Relaxed structures: R32 Ni3Se2(10-11) on Fm-3m LiH(100)

4 cells of Ni3Se2(10-11) on 9 of LiH(100), with [01-1-1] along [011]; the film is strained by +1.6% and +0.4% in the plane and −0.9% along its normal. The learned potential PET-MAD placed the film on the substrate, for up to three pairs of terminations. DFT then relaxed up to 6 Å on each side of the interface, with the rest of the substrate held and the rest of the film rigid, and the same atoms of each slab alone.

The interface (81 H, 81 Li, 36 Ni and 24 Se atoms), relaxed in r2SCAN+rVV10:
222
Lattice="8.4661 0 0 0 8.4661 0 0 0 43.2" pbc="T T F"
H 1.411 1.412 7.161
H 4.234 1.412 7.161
H 7.056 1.412 7.161
Li 2.821 2.821 7.224
Li 5.643 2.821 7.224
Li 8.465 2.821 7.224
H 1.411 4.234 7.161
H 4.234 4.234 7.161
H 7.056 4.234 7.161
Li 2.821 5.643 7.224
Li 5.643 5.643 7.224
Li 8.465 5.643 7.224
H 1.411 7.056 7.161
H 4.234 7.056 7.161
H 7.056 7.056 7.161
Li 2.821 8.465 7.224
Li 5.643 8.465 7.224
Li 8.465 8.465 7.224
H 0.001 0.001 9.148
H 2.823 0.001 9.148
H 5.645 0.001 9.148
Li 1.409 1.412 9.145
Li 4.231 1.412 9.145
Li 7.053 1.412 9.145
H 0.001 2.823 9.148
H 2.823 2.823 9.148
H 5.645 2.823 9.148
Li 1.409 4.234 9.145
Li 4.231 4.234 9.145
Li 7.053 4.234 9.145
H 0.001 5.645 9.148
H 2.823 5.645 9.148
H 5.645 5.645 9.148
Li 1.409 7.056 9.145
Li 4.231 7.056 9.145
Li 7.053 7.056 9.145
Li 0 0 11.126
Li 2.822 0 11.126
Li 5.644 0 11.126
H 1.411 1.411 11.126
H 4.233 1.411 11.126
H 7.055 1.411 11.126
Li 0 2.822 11.126
Li 2.822 2.822 11.126
Li 5.644 2.822 11.126
H 1.411 4.233 11.126
H 4.233 4.233 11.126
H 7.055 4.233 11.126
Li 0 5.644 11.126
Li 2.822 5.644 11.126
Li 5.644 5.644 11.126
H 1.411 7.055 11.126
H 4.233 7.055 11.126
H 7.055 7.055 11.126
H 0 0 13.122
H 2.822 0 13.122
H 5.644 0 13.122
Li 1.411 1.411 13.122
Li 4.233 1.411 13.122
Li 7.055 1.411 13.122
H 0 2.822 13.122
H 2.822 2.822 13.122
H 5.644 2.822 13.122
Li 1.411 4.233 13.122
Li 4.233 4.233 13.122
Li 7.055 4.233 13.122
H 0 5.644 13.122
H 2.822 5.644 13.122
H 5.644 5.644 13.122
Li 1.411 7.055 13.122
Li 4.233 7.055 13.122
Li 7.055 7.055 13.122
Li 0 0 15.117
Li 2.822 0 15.117
Li 5.644 0 15.117
H 1.411 1.411 15.117
H 4.233 1.411 15.117
H 7.055 1.411 15.117
Li 0 2.822 15.117
Li 2.822 2.822 15.117
Li 5.644 2.822 15.117
H 1.411 4.233 15.117
H 4.233 4.233 15.117
H 7.055 4.233 15.117
Li 0 5.644 15.117
Li 2.822 5.644 15.117
Li 5.644 5.644 15.117
H 1.411 7.055 15.117
H 4.233 7.055 15.117
H 7.055 7.055 15.117
H 0 0 17.113
H 2.822 0 17.113
H 5.644 0 17.113
Li 1.411 1.411 17.113
Li 4.233 1.411 17.113
Li 7.055 1.411 17.113
H 0 2.822 17.113
H 2.822 2.822 17.113
H 5.644 2.822 17.113
Li 1.411 4.233 17.113
Li 4.233 4.233 17.113
Li 7.055 4.233 17.113
H 0 5.644 17.113
H 2.822 5.644 17.113
H 5.644 5.644 17.113
Li 1.411 7.055 17.113
Li 4.233 7.055 17.113
Li 7.055 7.055 17.113
Li 2.831 0.004 19.095
Li 8.462 0.005 19.105
H 1.41 1.411 19.095
H 4.232 1.411 19.089
H 7.068 1.41 19.102
Li 2.83 2.819 19.093
Li 5.65 2.831 19.109
Li 8.461 2.816 19.102
H 4.231 4.242 19.1
H 7.074 4.247 19.121
H 1.399 4.251 19.102
Li 2.844 5.647 19.087
Li 5.648 5.647 19.129
Li 8.449 5.646 19.062
H 1.4 7.04 19.105
H 4.232 7.049 19.103
H 7.075 7.042 19.123
Li 5.651 8.455 19.112
Li 4.244 1.411 21.039
Li 1.43 4.243 20.981
Li 1.429 7.051 20.988
Li 1.417 1.414 21.101
Li 7.066 1.405 21.1
H 5.662 2.832 21.056
H 0.028 2.869 21.117
H 2.797 2.865 21.067
Li 4.198 4.245 21.119
Li 7.065 4.214 21.134
H 2.763 5.647 21.126
H 5.668 5.647 21.115
Li 4.202 7.045 21.133
H 0.033 8.424 21.123
H 2.8 8.429 21.078
H 5.663 8.455 21.067
Li 7.071 7.078 21.155
H 0.076 5.642 21.31
H 1.446 1.438 22.907
H 4.231 1.425 22.869
H 7.035 1.415 23
Li 5.626 2.791 23.019
H 4.215 4.197 22.999
H 4.221 7.085 23.025
Li 5.629 0.042 23.056
Li 2.917 0.115 23.116
Li 2.907 2.731 23.104
H 7.034 4.184 23.135
Li 5.593 5.631 23.087
Li 8.44 2.72 23.195
H 7.047 7.092 23.166
Li 8.46 0.121 23.253
Li 8.196 5.616 23.277
Li 3.038 5.63 23.605
H 1.667 3.877 23.993
H 1.679 7.484 24.02
Se 4.862 1.409 25.615
Se 0.522 1.466 25.635
Ni 1.538 3.652 25.558
Ni 1.554 7.771 25.576
Se 4.812 5.666 25.698
Se 0.434 5.733 25.761
Ni 5.785 3.537 25.887
Ni 5.809 7.753 25.885
Ni 2.677 1.45 26.555
Ni 2.641 5.688 26.637
Ni 6.904 1.451 26.787
Ni 6.849 5.684 26.874
Ni 0.58 0.439 27.726
Se 2.632 3.54 27.711
Se 2.656 7.81 27.722
Ni 4.741 0.467 27.785
Ni 0.55 4.642 27.77
Ni 4.71 4.663 27.821
Se 6.932 3.551 27.866
Se 6.946 7.83 27.869
Se 0.488 1.536 29.816
Se 4.689 1.558 29.826
Ni 1.567 3.629 29.837
Se 0.49 5.774 29.826
Se 4.692 5.794 29.831
Ni 1.566 7.876 29.83
Ni 5.776 3.646 29.871
Ni 5.777 7.892 29.867
Ni 2.591 1.517 30.882
Ni 6.824 1.517 30.882
Ni 2.591 5.75 30.882
Ni 6.824 5.75 30.882
Ni 0.489 0.475 31.917
Ni 4.722 0.475 31.917
Se 2.634 3.622 31.936
Se 6.867 3.622 31.936
Ni 0.489 4.708 31.917
Ni 4.722 4.708 31.917
Se 2.634 7.855 31.936
Se 6.867 7.855 31.936
Se 0.39 1.606 33.955
Se 4.623 1.606 33.955
Ni 1.552 3.672 33.972
Ni 5.785 3.672 33.972
Se 0.39 5.839 33.955
Se 4.623 5.839 33.955
Ni 1.552 7.905 33.972
Ni 5.785 7.905 33.972
Ni 2.485 1.566 35.056
Ni 6.718 1.566 35.056
Ni 2.485 5.799 35.056
Ni 6.718 5.799 35.056
Ni 0.306 0.37 35.88
Ni 4.54 0.37 35.88
Ni 0.306 4.603 35.88
Ni 4.54 4.603 35.88
Se 2.441 3.696 36.188
Se 6.674 3.696 36.188
Se 2.441 7.929 36.188
Se 6.674 7.929 36.188

The strained slab of R32 Ni3Se2(10-11) alone (36 Ni and 24 Se atoms), relaxed in r2SCAN+rVV10:
60
Lattice="8.4661 0 0 0 8.4661 0 0 0 24" pbc="T T F"
Se 0.564 1.347 6.702
Se 4.797 1.347 6.702
Se 0.564 5.58 6.702
Se 4.797 5.58 6.702
Ni 1.506 3.454 6.985
Ni 5.739 3.454 6.984
Ni 1.506 7.687 6.985
Ni 5.739 7.687 6.985
Ni 2.671 1.392 7.819
Ni 6.905 1.392 7.819
Ni 2.671 5.625 7.819
Ni 6.904 5.625 7.819
Ni 0.549 0.438 8.892
Ni 4.782 0.438 8.892
Se 2.719 3.53 8.925
Se 6.952 3.53 8.925
Ni 0.549 4.671 8.892
Ni 4.782 4.671 8.892
Se 2.719 7.763 8.925
Se 6.952 7.763 8.925
Se 0.509 1.538 10.944
Se 4.742 1.538 10.943
Se 0.509 5.771 10.944
Se 4.742 5.771 10.944
Ni 1.59 3.636 10.967
Ni 5.823 3.636 10.967
Ni 1.59 7.87 10.967
Ni 5.823 7.87 10.967
Ni 2.628 1.503 12.001
Ni 6.861 1.503 12.001
Ni 2.628 5.736 12.001
Ni 6.861 5.736 12.001
Ni 0.526 0.461 13.036
Ni 4.759 0.461 13.036
Ni 0.526 4.694 13.036
Ni 4.759 4.694 13.036
Se 2.671 3.607 13.055
Se 6.904 3.607 13.055
Se 2.671 7.84 13.055
Se 6.904 7.84 13.055
Se 0.428 1.592 15.073
Se 4.661 1.592 15.073
Ni 1.589 3.658 15.09
Ni 5.822 3.658 15.09
Se 0.428 5.825 15.073
Se 4.661 5.825 15.073
Ni 1.589 7.891 15.09
Ni 5.822 7.891 15.09
Ni 2.523 1.552 16.174
Ni 6.756 1.552 16.174
Ni 2.523 5.785 16.174
Ni 6.756 5.785 16.174
Ni 0.344 0.356 16.999
Ni 4.577 0.356 16.999
Ni 0.344 4.589 16.999
Ni 4.577 4.589 16.999
Se 2.479 3.682 17.307
Se 6.712 3.682 17.307
Se 2.479 7.915 17.307
Se 6.712 7.915 17.307
